Relaxed structures from a DFT study of the aqueous cleavage of the Ge-N bond of Ge(OH)3-NHGeH3 (a cluster model of germanium oxynitride) by HF with H3O⁺; 3 further explicit waters, its parts already together

They can include metastable forms and fragments. Learned potentials proposed many of the starting structures.

The reactants' complex (1 F, 2 Ge, 17 H, 1 N and 7 O atoms, charge +1, singlet), relaxed in B3LYP-D4 in a continuum of water:
28
pbc="F F F"
O -0.313 -2.512 2.236
Ge 0.031 -1.097 1.233
O -1.235 -0.7 0.067
O 0.453 0.169 2.368
N 1.541 -1.542 0.143
Ge 1.303 -2.71 -1.436
F 2.746 0.844 -0.63
O 0.916 2.285 -1.046
O -2.832 1.348 0.838
O -0.39 2.515 1.319
O -0.807 0.666 -2.303
H -0.553 -3.298 1.717
H -1.874 -0.014 0.399
H 0.214 1.076 2.033
H 1.998 -0.654 -0.171
H 0.858 -1.752 -2.535
H 0.236 -3.708 -0.989
H 2.694 -3.309 -1.632
H -0.932 0.061 -1.535
H 0.275 1.737 -1.582
H 1.922 1.514 -0.813
H 0.452 2.451 -0.184
H -3.426 1.22 1.595
H -3.396 1.683 0.122
H -0.401 3.338 1.831
H -1.333 2.26 1.176
H 2.229 -1.999 0.759
H -0.375 0.125 -2.982

The products' complex (1 F, 2 Ge, 17 H, 1 N and 7 O atoms, charge +1, singlet), relaxed in B3LYP-D4 in a continuum of water:
28
pbc="F F F"
O 0.702 -1.113 -1.635
Ge -1.036 -0.843 -1.668
O -1.543 0.76 -1.123
O -1.872 -2.188 -0.91
N 1.376 -1.47 1.161
Ge 1.845 0.347 1.722
F -1.552 -0.891 -3.35
O 0.236 2.841 -1.538
O 2.191 1.03 -2.083
O -2.002 0.807 1.555
O -1.414 -1.87 1.742
H 1.307 -1.509 0.126
H -1.73 0.789 -0.145
H 0.44 -1.74 1.524
H 2.064 -2.163 1.475
H 3.267 0.539 1.199
H 0.797 1.216 1.037
H 1.733 0.301 3.245
H -0.461 2.154 -1.419
H 1.547 1.771 -1.947
H -0.066 3.384 -2.281
H 1.254 -0.298 -1.845
H 2.472 1.1 -3.008
H -1.882 -2.373 2.426
H -2.867 1.152 1.83
H -1.347 1.37 1.999
H -1.706 -0.933 1.833
H -1.753 -2.169 0.078

An intermediate (1 F, 2 Ge, 17 H, 1 N and 7 O atoms, charge +1, singlet), relaxed in B3LYP-D4 in a continuum of water:
28
pbc="F F F"
O -0.085 -3.015 1.107
Ge 0.083 -1.325 0.546
O -0.947 0.001 1.208
O 1.263 -0.926 -0.777
N -1.313 -1.653 -0.853
Ge -3.187 -1.747 -0.319
F 1.402 -0.972 1.839
O 2.305 2.863 -0.398
O 2.892 1.31 1.729
O 0.746 1.434 -1.789
O -1.538 1.851 -0.718
H 0.511 -3.192 1.852
H -0.534 0.417 1.983
H 2.164 -0.838 -0.423
H -1.066 -2.525 -1.335
H -3.184 -2.397 1.063
H -3.664 -0.296 -0.323
H -3.852 -2.609 -1.397
H 2.34 0.501 1.799
H 1.4 2.045 -1.256
H 3.145 3.061 -0.842
H -1.23 -0.917 -1.565
H 2.786 1.764 2.579
H 2.541 2.307 0.394
H 0.958 0.492 -1.483
H -0.202 1.63 -1.43
H -1.439 1.221 0.039
H -2.293 1.517 -1.229
